Relaxed structures from a DFT study of Al(C2H5)(acac) adsorbed on Al/Co-terminated CoAl(110)

They can include metastable forms and reference structures, such as a clean host or a free molecule. Learned potentials proposed many of the starting structures, and made any amorphous part.

A slab (Al57C7Co56H12O2), relaxed in rev-vdW-DF2 with the first 56 atoms held:
134
Lattice="13.9062 0 0 -4.6354 11.472 0 0 0 25" pbc="T T F"
Al 0 0 6
Al 6.953 0 6
Co 4.635 0.819 6
Co 11.589 0.819 6
Al 2.318 1.639 6
Al 9.271 1.639 6
Co 0 2.458 6
Co 6.953 2.458 6
Al 4.635 3.278 6
Al 11.589 3.278 6
Co 2.318 4.097 6
Co 9.271 4.097 6
Al 0 4.917 6
Al 6.953 4.917 6
Co -2.318 5.736 6
Co 4.635 5.736 6
Al 2.318 6.555 6
Al 9.271 6.555 6
Co 0 7.375 6
Co 6.953 7.375 6
Al -2.318 8.194 6
Al 4.635 8.194 6
Co 2.318 9.014 6
Co 9.271 9.014 6
Al 0 9.833 6
Al 6.953 9.833 6
Co -2.318 10.653 6
Co 4.635 10.653 6
Al 3.477 0 8.007
Al 10.43 0 8.007
Co 1.159 0.819 8.007
Co 8.112 0.819 8.007
Al 5.794 1.639 8.007
Al 12.747 1.639 8.007
Co 3.477 2.458 8.007
Co 10.43 2.458 8.007
Al 1.159 3.278 8.007
Al 8.112 3.278 8.007
Co -1.159 4.097 8.007
Co 5.794 4.097 8.007
Al 3.477 4.917 8.007
Al 10.43 4.917 8.007
Co 1.159 5.736 8.007
Co 8.112 5.736 8.007
Al -1.159 6.555 8.007
Al 5.794 6.555 8.007
Co 3.477 7.375 8.007
Co 10.43 7.375 8.007
Al 1.159 8.194 8.007
Al 8.112 8.194 8.007
Co -1.159 9.014 8.007
Co 5.794 9.014 8.007
Al -3.477 9.833 8.007
Al 3.477 9.833 8.007
Co 1.159 10.653 8.007
Co 8.112 10.653 8.007
Al 0.004 0.002 10.015
Co 4.631 0.815 9.982
Co 11.596 0.827 9.994
Al 2.314 1.638 10.011
Al 9.279 1.636 10.01
Co 0.001 2.46 9.995
Co 6.95 2.466 9.985
Al 4.64 3.276 10.036
Al 11.588 3.282 10.008
Co 2.332 4.101 10.023
Co 9.263 4.112 9.998
Al -0.002 4.913 10.017
Co 4.633 5.718 10.034
Co 11.581 5.736 10
Al 2.306 6.55 10
Al 9.262 6.546 10.049
Co -0.004 7.371 9.996
Co 6.956 7.378 10.001
Al -2.317 8.19 10.012
Al 4.628 8.213 9.998
Co 2.308 9.01 9.984
Co 9.281 9.011 9.984
Al -0.003 9.827 10.009
Al 6.965 9.849 9.996
Co -2.319 10.649 9.988
Co 4.639 10.658 9.992
Al 2.319 11.461 10.002
Al 6.95 4.912 10.059
Co 1.163 0.818 11.94
Co 8.118 0.781 11.925
Co 3.47 2.43 11.929
Co 10.454 2.467 11.935
Co -1.173 4.09 11.938
Co 1.16 5.735 11.93
Co 3.441 7.402 11.915
Co -1.156 9 11.936
Co 5.801 9.108 11.9
Co 1.155 10.632 11.928
Co 8.114 10.653 11.935
Al 5.775 6.663 11.989
Co 10.45 7.381 11.951
Al 10.436 0.038 12.145
Al 5.817 1.571 12.055
Al 12.759 1.635 12.14
Al 8.153 3.201 12.06
Al 1.15 3.278 12.123
Co 5.828 3.978 12.101
Al 10.412 4.92 12.136
Co 8.042 5.684 12.094
Al -1.15 6.544 12.13
Al 8.146 8.202 12.06
Al -3.472 9.841 12.13
Al 3.462 9.813 12.146
Al -1.16 11.448 12.112
Al 1.16 8.19 12.151
Al 3.476 4.947 12.256
O 6.046 6.875 13.849
C 7.106 5.882 13.937
C 5.154 4.114 14.036
C 6.535 4.519 14.006
O 4.074 5.048 14.103
Al 4.194 6.922 14.172
H 3.848 2.433 14.48
H 7.214 3.792 14.473
H 5.576 2.131 14.834
C 4.782 2.893 14.847
H 8.482 7.239 14.923
H 8.882 5.517 15.122
C 8.054 6.237 15.067
H 4.609 3.203 15.894
C 3.668 7.645 15.921
H 3.834 8.736 15.922
H 7.507 6.222 16.029
H 2.577 7.508 16.026
H 5.495 7.158 17.034
H 4.255 5.891 17.105
C 4.41 6.982 17.092
H 4.073 7.368 18.068

A slab (Al57C7Co56H12O2), relaxed in rev-vdW-DF2 with the first 56 atoms held:
134
Lattice="13.9062 0 0 -4.6354 11.472 0 0 0 25" pbc="T T F"
Al 0 0 6
Al 6.953 0 6
Co 4.635 0.819 6
Co 11.589 0.819 6
Al 2.318 1.639 6
Al 9.271 1.639 6
Co 0 2.458 6
Co 6.953 2.458 6
Al 4.635 3.278 6
Al 11.589 3.278 6
Co 2.318 4.097 6
Co 9.271 4.097 6
Al 0 4.917 6
Al 6.953 4.917 6
Co -2.318 5.736 6
Co 4.635 5.736 6
Al 2.318 6.555 6
Al 9.271 6.555 6
Co 0 7.375 6
Co 6.953 7.375 6
Al -2.318 8.194 6
Al 4.635 8.194 6
Co 2.318 9.014 6
Co 9.271 9.014 6
Al 0 9.833 6
Al 6.953 9.833 6
Co -2.318 10.653 6
Co 4.635 10.653 6
Al 3.477 0 8.007
Al 10.43 0 8.007
Co 1.159 0.819 8.007
Co 8.112 0.819 8.007
Al 5.794 1.639 8.007
Al 12.747 1.639 8.007
Co 3.477 2.458 8.007
Co 10.43 2.458 8.007
Al 1.159 3.278 8.007
Al 8.112 3.278 8.007
Co -1.159 4.097 8.007
Co 5.794 4.097 8.007
Al 3.477 4.917 8.007
Al 10.43 4.917 8.007
Co 1.159 5.736 8.007
Co 8.112 5.736 8.007
Al -1.159 6.555 8.007
Al 5.794 6.555 8.007
Co 3.477 7.375 8.007
Co 10.43 7.375 8.007
Al 1.159 8.194 8.007
Al 8.112 8.194 8.007
Co -1.159 9.014 8.007
Co 5.794 9.014 8.007
Al -3.477 9.833 8.007
Al 3.477 9.833 8.007
Co 1.159 10.653 8.007
Co 8.112 10.653 8.007
Al 0.013 0.004 10.048
Co 4.631 0.825 9.986
Co 11.591 0.811 9.983
Al 9.275 1.637 10.011
Co -0.003 2.456 10
Co 6.959 2.457 9.984
Al 4.635 3.271 10.035
Al 11.572 3.275 9.994
Co 2.336 4.094 10.034
Co 9.265 4.097 9.99
Al -0.017 4.93 9.998
Al 6.952 4.918 10.009
Co 4.626 5.723 10.021
Co 11.577 5.741 9.993
Al 2.325 6.564 10
Al 9.268 6.559 10.019
Co -0.001 7.381 9.984
Co 6.953 7.374 9.996
Al -2.318 8.198 10.009
Al 4.64 8.192 10.016
Co 2.323 9.012 9.994
Co 9.273 9.021 10
Al 0.003 9.825 10.007
Al 6.959 9.831 10.011
Co -2.328 10.667 9.996
Co 4.644 10.651 9.993
Al 2.327 11.464 10.005
Al 2.324 1.64 10.059
Co 8.133 0.806 11.932
Co 10.438 2.46 11.933
Co -1.25 4.124 11.899
Co 5.82 4.093 11.928
Co 8.099 5.731 11.938
Co 1.143 5.779 11.915
Co 3.474 7.374 11.931
Co 10.442 7.387 11.939
Co -1.165 9.001 11.934
Co 5.809 9.017 11.936
Co 1.186 10.624 11.925
Al 1.065 3.333 11.984
Co 8.104 10.633 11.951
Al 10.433 0.001 12.133
Co 1.23 0.864 12.095
Al 5.849 1.589 12.056
Al 12.734 1.609 12.06
Co 3.576 2.389 12.101
Al 8.13 3.267 12.117
Al 10.394 4.937 12.141
Al -1.147 6.56 12.144
Al 5.79 6.563 12.125
Al 8.121 8.179 12.133
Al -3.468 9.849 12.139
Al 3.491 9.823 12.131
Al -1.102 11.411 12.06
Al 1.15 8.187 12.152
Al 3.446 4.927 12.261
O 0.769 3.145 13.839
C 1.349 1.813 13.936
C 2.826 1.897 14.002
C 3.668 3.065 14.036
O 3.148 4.396 14.111
Al 1.345 4.902 14.173
H 3.284 1.015 14.47
H 5.688 3.733 14.487
H 5.395 2.002 14.832
C 4.942 3.005 14.85
H -0.388 0.974 14.926
C 0.697 1.054 15.075
H 1.107 0.037 15.152
H -0.997 6.801 15.211
H -1.393 5.14 15.682
H 4.705 3.267 15.897
C 0.737 5.641 15.89
C -0.754 6.003 15.933
H 0.883 1.585 16.029
H 1.355 6.524 16.134
H 0.971 4.884 16.663
H -1.068 6.364 16.925

A slab (Al57C7Co56H12O2), relaxed in rev-vdW-DF2 with the first 56 atoms held:
134
Lattice="13.9062 0 0 -4.6354 11.472 0 0 0 25" pbc="T T F"
Al 0 0 6
Al 6.953 0 6
Co 4.635 0.819 6
Co 11.589 0.819 6
Al 2.318 1.639 6
Al 9.271 1.639 6
Co 0 2.458 6
Co 6.953 2.458 6
Al 4.635 3.278 6
Al 11.589 3.278 6
Co 2.318 4.097 6
Co 9.271 4.097 6
Al 0 4.917 6
Al 6.953 4.917 6
Co -2.318 5.736 6
Co 4.635 5.736 6
Al 2.318 6.555 6
Al 9.271 6.555 6
Co 0 7.375 6
Co 6.953 7.375 6
Al -2.318 8.194 6
Al 4.635 8.194 6
Co 2.318 9.014 6
Co 9.271 9.014 6
Al 0 9.833 6
Al 6.953 9.833 6
Co -2.318 10.653 6
Co 4.635 10.653 6
Al 3.477 0 8.007
Al 10.43 0 8.007
Co 1.159 0.819 8.007
Co 8.112 0.819 8.007
Al 5.794 1.639 8.007
Al 12.747 1.639 8.007
Co 3.477 2.458 8.007
Co 10.43 2.458 8.007
Al 1.159 3.278 8.007
Al 8.112 3.278 8.007
Co -1.159 4.097 8.007
Co 5.794 4.097 8.007
Al 3.477 4.917 8.007
Al 10.43 4.917 8.007
Co 1.159 5.736 8.007
Co 8.112 5.736 8.007
Al -1.159 6.555 8.007
Al 5.794 6.555 8.007
Co 3.477 7.375 8.007
Co 10.43 7.375 8.007
Al 1.159 8.194 8.007
Al 8.112 8.194 8.007
Co -1.159 9.014 8.007
Co 5.794 9.014 8.007
Al -3.477 9.833 8.007
Al 3.477 9.833 8.007
Co 1.159 10.653 8.007
Co 8.112 10.653 8.007
Al 0.004 0.002 10.015
Co 4.631 0.815 9.982
Co 11.596 0.827 9.994
Al 2.314 1.638 10.011
Al 9.279 1.636 10.01
Co 0.001 2.46 9.995
Co 6.95 2.466 9.985
Al 4.64 3.276 10.036
Al 11.588 3.282 10.008
Co 2.332 4.101 10.022
Co 9.263 4.112 9.998
Al -0.002 4.913 10.017
Co 4.633 5.718 10.034
Co 11.581 5.736 10
Al 2.306 6.55 10
Al 9.262 6.546 10.049
Co -0.004 7.371 9.996
Co 6.956 7.378 10.001
Al -2.317 8.19 10.012
Al 4.628 8.213 9.998
Co 2.308 9.011 9.984
Co 9.281 9.011 9.984
Al -0.004 9.827 10.009
Al 6.965 9.849 9.996
Co -2.319 10.649 9.988
Co 4.639 10.658 9.992
Al 2.319 11.461 10.002
Al 6.95 4.912 10.059
Co 1.163 0.818 11.94
Co 8.118 0.781 11.925
Co 3.47 2.43 11.928
Co 10.454 2.467 11.935
Co -1.173 4.09 11.938
Co 1.16 5.736 11.93
Co 3.44 7.402 11.915
Co -1.156 9 11.935
Co 5.801 9.108 11.9
Co 1.155 10.632 11.928
Co 8.114 10.653 11.935
Al 5.775 6.663 11.989
Co 10.45 7.381 11.951
Al 10.436 0.038 12.145
Al 5.818 1.571 12.055
Al 12.759 1.635 12.14
Al 8.153 3.201 12.06
Al 1.15 3.278 12.123
Co 5.829 3.978 12.101
Al 10.412 4.921 12.136
Co 8.041 5.684 12.094
Al -1.15 6.544 12.13
Al 8.146 8.202 12.06
Al -3.472 9.841 12.13
Al 3.462 9.813 12.146
Al -1.16 11.448 12.112
Al 1.16 8.19 12.151
Al 3.477 4.946 12.256
O 6.045 6.876 13.848
C 7.106 5.883 13.937
C 5.155 4.114 14.036
C 6.536 4.519 14.005
O 4.074 5.048 14.103
Al 4.193 6.921 14.171
H 3.85 2.433 14.48
H 7.215 3.794 14.473
H 5.579 2.132 14.833
C 4.784 2.893 14.847
H 8.482 7.241 14.921
H 8.882 5.519 15.123
C 8.053 6.239 15.067
H 4.611 3.203 15.895
C 3.662 7.643 15.92
H 3.81 8.737 15.918
H 7.506 6.226 16.029
H 2.574 7.488 16.027
H 5.499 7.196 17.033
H 4.287 5.902 17.106
C 4.418 6.997 17.092
H 4.073 7.376 18.067

A slab (Al57C7Co56H12O2), relaxed in rev-vdW-DF2 with the first 56 atoms held:
134
Lattice="13.9062 0 0 -4.6354 11.472 0 0 0 25" pbc="T T F"
Al 0 0 6
Al 6.953 0 6
Co 4.635 0.819 6
Co 11.589 0.819 6
Al 2.318 1.639 6
Al 9.271 1.639 6
Co 0 2.458 6
Co 6.953 2.458 6
Al 4.635 3.278 6
Al 11.589 3.278 6
Co 2.318 4.097 6
Co 9.271 4.097 6
Al 0 4.917 6
Al 6.953 4.917 6
Co -2.318 5.736 6
Co 4.635 5.736 6
Al 2.318 6.555 6
Al 9.271 6.555 6
Co 0 7.375 6
Co 6.953 7.375 6
Al -2.318 8.194 6
Al 4.635 8.194 6
Co 2.318 9.014 6
Co 9.271 9.014 6
Al 0 9.833 6
Al 6.953 9.833 6
Co -2.318 10.653 6
Co 4.635 10.653 6
Al 3.477 0 8.007
Al 10.43 0 8.007
Co 1.159 0.819 8.007
Co 8.112 0.819 8.007
Al 5.794 1.639 8.007
Al 12.747 1.639 8.007
Co 3.477 2.458 8.007
Co 10.43 2.458 8.007
Al 1.159 3.278 8.007
Al 8.112 3.278 8.007
Co -1.159 4.097 8.007
Co 5.794 4.097 8.007
Al 3.477 4.917 8.007
Al 10.43 4.917 8.007
Co 1.159 5.736 8.007
Co 8.112 5.736 8.007
Al -1.159 6.555 8.007
Al 5.794 6.555 8.007
Co 3.477 7.375 8.007
Co 10.43 7.375 8.007
Al 1.159 8.194 8.007
Al 8.112 8.194 8.007
Co -1.159 9.014 8.007
Co 5.794 9.014 8.007
Al -3.477 9.833 8.007
Al 3.477 9.833 8.007
Co 1.159 10.653 8.007
Co 8.112 10.653 8.007
Al 13.902 0.002 10.016
Co 4.637 0.814 9.984
Co 11.589 0.82 9.996
Al 2.311 1.63 9.999
Al 9.274 1.635 10.019
Co 0.009 2.472 10.021
Co 6.965 2.454 9.993
Al 4.653 3.265 9.997
Al 11.59 3.276 10.009
Co 2.3 4.101 10.034
Co 9.277 4.097 9.99
Al 0 4.923 10.035
Al 6.97 4.92 9.994
Co 4.639 5.738 10
Co 11.583 5.738 9.984
Al 9.267 6.558 10.011
Co 0.005 7.37 9.986
Co 6.951 7.384 9.984
Al -2.327 8.203 10.005
Al 4.623 8.19 10.049
Co 2.329 8.999 9.996
Co 9.262 9.015 9.993
Al -0.003 9.842 10.007
Al 6.947 9.836 10.011
Co 4.633 10.646 10
Co -2.323 10.655 9.994
Al 2.318 11.468 10.009
Al 2.312 6.554 10.059
Co 1.163 0.819 11.931
Co 8.099 0.806 11.941
Co 3.492 2.416 11.911
Co 10.443 2.464 11.938
Co -1.185 4.101 11.928
Co 5.886 4.071 11.898
Co 8.104 5.734 11.933
Co 10.409 7.388 11.932
Co -1.186 9.043 11.925
Co 8.098 10.649 11.937
Co 1.165 10.665 11.934
Al 3.572 4.862 11.986
Co 5.803 9.034 11.951
Al 10.42 0.015 12.133
Al 5.782 1.634 12.144
Al 12.752 1.631 12.125
Al 8.148 3.257 12.14
Al 10.411 4.928 12.117
Co 1.059 5.805 12.101
Al -1.213 6.606 12.055
Al 5.808 6.586 12.06
Co 3.405 7.328 12.095
Al 8.109 8.194 12.133
Al 1.102 8.255 12.06
Al -3.491 9.844 12.133
Al 3.469 9.817 12.139
Al 3.485 0.008 12.152
Al 1.19 3.266 12.257
O 3.864 5.046 13.847
C 3.281 6.378 13.938
C 0.964 5.123 14.034
C 1.804 6.291 14.005
O 1.487 3.793 14.105
Al 3.294 3.289 14.168
H -1.056 4.45 14.478
H 1.345 7.172 14.473
C -0.311 5.179 14.846
H -0.765 6.181 14.831
H 5.016 7.223 14.928
C 3.93 7.141 15.076
H 3.519 8.158 15.15
H 3.947 0.375 15.276
H 2.374 0.851 15.935
C 3.846 2.482 15.874
H -0.078 4.912 15.893
C 3.46 1.005 16.039
H 4.939 2.606 15.973
H 3.744 6.613 16.031
H 3.396 3.09 16.681
H 3.755 0.606 17.023
